Relaxed structures from a DFT study of cyclo[C(CH2)CCCHCH] adsorbed on Sc/Si-terminated ScSi(010) (axes c < a < b)

They can include metastable forms and reference structures, such as a clean host or a free molecule. Learned potentials proposed many of the starting structures, and made any amorphous part.

A slab (C6H4Sc32Si32), relaxed in rev-vdW-DF2 with the first 32 atoms held:
74
Lattice="10.8048 0 0 -0.896 10.7675 0 0 0 25" pbc="T T F"
Sc 0.619 0.673 6
Sc 6.022 0.673 6
Sc 3.096 3.365 6
Sc 8.499 3.365 6
Sc 0.171 6.057 6
Sc 5.574 6.057 6
Sc 2.648 8.749 6
Sc 8.051 8.749 6
Si 3.321 0.673 6.562
Si 8.723 0.673 6.562
Si 0.395 3.365 6.562
Si 5.798 3.365 6.562
Si 2.873 6.057 6.562
Si 8.275 6.057 6.562
Si -0.053 8.749 6.562
Si 5.35 8.749 6.562
Si 4.559 2.019 8.182
Si 9.961 2.019 8.182
Si 1.634 4.711 8.182
Si 7.036 4.711 8.182
Si 4.111 7.403 8.182
Si 9.514 7.403 8.182
Si 1.186 10.095 8.182
Si 6.588 10.095 8.182
Sc 1.858 2.019 8.744
Sc 7.26 2.019 8.744
Sc 4.335 4.711 8.744
Sc 9.738 4.711 8.744
Sc 1.41 7.403 8.744
Sc 6.812 7.403 8.744
Sc 3.887 10.095 8.744
Sc 9.289 10.095 8.744
Sc 4.539 2.008 10.948
Sc 1.645 4.706 10.927
Sc 4.115 7.371 10.947
Sc 9.515 7.408 10.92
Sc 1.161 10.09 10.932
Sc 9.948 2.028 10.975
Sc 7.05 4.701 10.977
Sc 6.581 10.081 10.954
Si 9.753 4.724 11.448
Si 3.826 10.02 11.436
Si 1.841 2.01 11.5
Si 7.259 2.027 11.47
Si 4.341 4.695 11.52
Si 1.41 7.395 11.495
Si 6.809 7.39 11.514
Si 9.277 10.092 11.513
Si 5.959 0.662 12.96
Si 0.171 6.051 13.129
Si 2.635 8.735 13.137
Si 8.056 8.72 13.133
Si 0.615 0.664 13.173
Si 3.07 3.351 13.168
Si 8.476 3.393 13.241
Si 5.569 6.05 13.186
Sc 3.295 0.657 13.577
Sc 5.792 3.321 13.641
Sc 0.354 3.366 13.574
Sc 2.861 6.046 13.589
Sc 8.292 6.042 13.579
Sc -0.055 8.734 13.577
Sc 8.686 0.637 13.705
Sc 5.345 8.764 13.738
C 6.621 1.283 14.671
C 7.585 2.392 14.778
C 6.972 0.255 15.64
C 8.525 1.984 15.781
C 5.367 9.765 15.832
H 4.288 9.903 16.017
H 9.366 2.585 16.136
C 8.186 0.693 16.253
H 5.802 9.134 16.622
H 8.716 0.146 17.035

A slab (C6H4Sc32Si32), relaxed in rev-vdW-DF2 with the first 32 atoms held:
74
Lattice="10.8048 0 0 -0.896 10.7675 0 0 0 25" pbc="T T F"
Sc 0.619 0.673 6
Sc 6.022 0.673 6
Sc 3.096 3.365 6
Sc 8.499 3.365 6
Sc 0.171 6.057 6
Sc 5.574 6.057 6
Sc 2.648 8.749 6
Sc 8.051 8.749 6
Si 3.321 0.673 6.562
Si 8.723 0.673 6.562
Si 0.395 3.365 6.562
Si 5.798 3.365 6.562
Si 2.873 6.057 6.562
Si 8.275 6.057 6.562
Si -0.053 8.749 6.562
Si 5.35 8.749 6.562
Si 4.559 2.019 8.182
Si 9.961 2.019 8.182
Si 1.634 4.711 8.182
Si 7.036 4.711 8.182
Si 4.111 7.403 8.182
Si 9.514 7.403 8.182
Si 1.186 10.095 8.182
Si 6.588 10.095 8.182
Sc 1.858 2.019 8.744
Sc 7.26 2.019 8.744
Sc 4.335 4.711 8.744
Sc 9.738 4.711 8.744
Sc 1.41 7.403 8.744
Sc 6.812 7.403 8.744
Sc 3.887 10.095 8.744
Sc 9.289 10.095 8.744
Sc 4.556 1.983 10.932
Sc 9.944 2.033 10.935
Sc 1.602 4.696 10.921
Sc 9.546 7.414 10.927
Sc 1.202 10.072 10.943
Sc 6.585 10.131 10.927
Sc 7.029 4.724 10.975
Sc 4.121 7.396 10.967
Si 1.849 2 11.478
Si 7.244 2.038 11.528
Si 4.292 4.666 11.457
Si 9.725 4.718 11.514
Si 1.421 7.388 11.516
Si 6.85 7.445 11.456
Si 3.901 10.08 11.533
Si 9.296 10.11 11.465
Si 5.559 6.071 12.965
Si 3.069 3.315 13.103
Si 0.166 6.044 13.145
Si 8.074 8.799 13.074
Si 0.618 0.66 13.153
Si 6.022 0.681 13.197
Si 8.503 3.369 13.164
Si 2.651 8.734 13.177
Sc 3.309 0.659 13.585
Sc 8.731 0.679 13.575
Sc 0.396 3.352 13.574
Sc 2.901 6.015 13.641
Sc -0.07 8.731 13.597
Sc 5.788 3.437 13.695
Sc 8.237 6.09 13.708
Sc 5.405 8.671 13.687
C 4.764 5.676 14.868
C 5.895 6.685 14.853
C 5.21 4.615 15.734
C 6.941 6.172 15.751
C 8.232 6.755 15.966
H 8.289 7.845 16.007
H 4.59 3.77 16.062
C 6.503 4.89 16.219
H 8.896 6.243 16.67
H 7.051 4.289 16.949

A slab (C6H4Sc32Si32), relaxed in rev-vdW-DF2 with the first 32 atoms held:
74
Lattice="10.8048 0 0 -0.896 10.7675 0 0 0 25" pbc="T T F"
Sc 0.619 0.673 6
Sc 6.022 0.673 6
Sc 3.096 3.365 6
Sc 8.499 3.365 6
Sc 0.171 6.057 6
Sc 5.574 6.057 6
Sc 2.648 8.749 6
Sc 8.051 8.749 6
Si 3.321 0.673 6.562
Si 8.723 0.673 6.562
Si 0.395 3.365 6.562
Si 5.798 3.365 6.562
Si 2.873 6.057 6.562
Si 8.275 6.057 6.562
Si -0.053 8.749 6.562
Si 5.35 8.749 6.562
Si 4.559 2.019 8.182
Si 9.961 2.019 8.182
Si 1.634 4.711 8.182
Si 7.036 4.711 8.182
Si 4.111 7.403 8.182
Si 9.514 7.403 8.182
Si 1.186 10.095 8.182
Si 6.588 10.095 8.182
Sc 1.858 2.019 8.744
Sc 7.26 2.019 8.744
Sc 4.335 4.711 8.744
Sc 9.738 4.711 8.744
Sc 1.41 7.403 8.744
Sc 6.812 7.403 8.744
Sc 3.887 10.095 8.744
Sc 9.289 10.095 8.744
Sc 4.567 2.021 10.924
Sc 9.962 2.044 10.94
Sc 1.628 4.719 10.937
Sc 7.038 4.668 10.935
Sc 4.093 7.396 10.932
Sc 1.211 10.108 10.921
Sc 6.594 10.09 10.944
Sc 9.521 7.39 10.951
Si 1.855 2.028 11.483
Si 7.274 2.002 11.519
Si 4.333 4.706 11.49
Si 9.73 4.707 11.515
Si 6.774 7.344 11.474
Si 1.413 7.404 11.502
Si 3.903 10.099 11.495
Si 9.316 10.148 11.497
Si 8.075 8.691 12.915
Si 0.641 0.719 13.136
Si 6.01 0.688 13.121
Si 3.094 3.366 13.149
Si 2.67 8.748 13.132
Si 8.504 3.332 13.19
Si 5.562 6.028 13.158
Si 0.175 6.054 13.158
Sc 3.331 0.679 13.572
Sc 5.787 3.344 13.582
Sc 0.4 3.374 13.597
Sc 8.265 6.05 13.606
Sc 2.873 6.052 13.586
Sc -0.012 8.8 13.653
Sc 5.394 8.783 13.666
Sc 8.701 0.51 13.812
C 7.766 9.005 14.798
C 6.563 9.766 15.176
C 8.885 9.465 15.642
C -0.628 8.836 15.818
H 10.123 7.748 15.983
C 7.006 10.751 16.091
C 8.404 10.634 16.311
H 7.26 0.72 16.58
H 0.02 9.315 16.561
H 9.892 0.448 17.02

A slab (C6H4Sc32Si32), relaxed in rev-vdW-DF2 with the first 32 atoms held:
74
Lattice="10.8048 0 0 -0.896 10.7675 0 0 0 25" pbc="T T F"
Sc 0.619 0.673 6
Sc 6.022 0.673 6
Sc 3.096 3.365 6
Sc 8.499 3.365 6
Sc 0.171 6.057 6
Sc 5.574 6.057 6
Sc 2.648 8.749 6
Sc 8.051 8.749 6
Si 3.321 0.673 6.562
Si 8.723 0.673 6.562
Si 0.395 3.365 6.562
Si 5.798 3.365 6.562
Si 2.873 6.057 6.562
Si 8.275 6.057 6.562
Si -0.053 8.749 6.562
Si 5.35 8.749 6.562
Si 4.559 2.019 8.182
Si 9.961 2.019 8.182
Si 1.634 4.711 8.182
Si 7.036 4.711 8.182
Si 4.111 7.403 8.182
Si 9.514 7.403 8.182
Si 1.186 10.095 8.182
Si 6.588 10.095 8.182
Sc 1.858 2.019 8.744
Sc 7.26 2.019 8.744
Sc 4.335 4.711 8.744
Sc 9.738 4.711 8.744
Sc 1.41 7.403 8.744
Sc 6.812 7.403 8.744
Sc 3.887 10.095 8.744
Sc 9.289 10.095 8.744
Sc 4.547 2.032 10.926
Sc 9.985 2.033 10.925
Sc 1.641 4.709 10.935
Sc 7.028 4.724 10.949
Sc 4.115 7.385 10.947
Sc 9.505 7.417 10.938
Sc 1.172 10.089 10.929
Sc 6.606 10.071 10.922
Si 1.856 2.017 11.495
Si 7.287 2.044 11.501
Si 4.346 4.714 11.52
Si 9.734 4.722 11.489
Si 1.41 7.404 11.49
Si 6.804 7.397 11.523
Si 3.865 10.062 11.491
Si 9.3 10.107 11.494
Si 6.041 0.657 12.96
Si 0.634 0.685 13.141
Si 3.083 3.378 13.119
Si 8.499 3.391 13.144
Si 2.639 8.723 13.128
Si 8.069 8.744 13.123
Si 0.169 6.069 13.16
Si 5.574 6.051 13.213
Sc 8.705 0.678 13.614
Sc 0.384 3.374 13.575
Sc 2.865 6.058 13.592
Sc 8.283 6.062 13.592
Sc -0.035 8.775 13.594
Sc 3.385 0.693 13.679
Sc 5.749 3.231 13.713
Sc 5.352 8.819 13.708
C 6.877 0.434 14.882
C 5.54 1.138 14.887
C 5.826 10.045 15.733
C 4.654 0.338 15.759
C 3.279 0.614 15.987
H 2.974 1.67 16.014
H 6.641 9.384 16.047
C 4.499 9.959 16.198
H 1.811 10.727 16.646
H 4.127 9.242 16.933
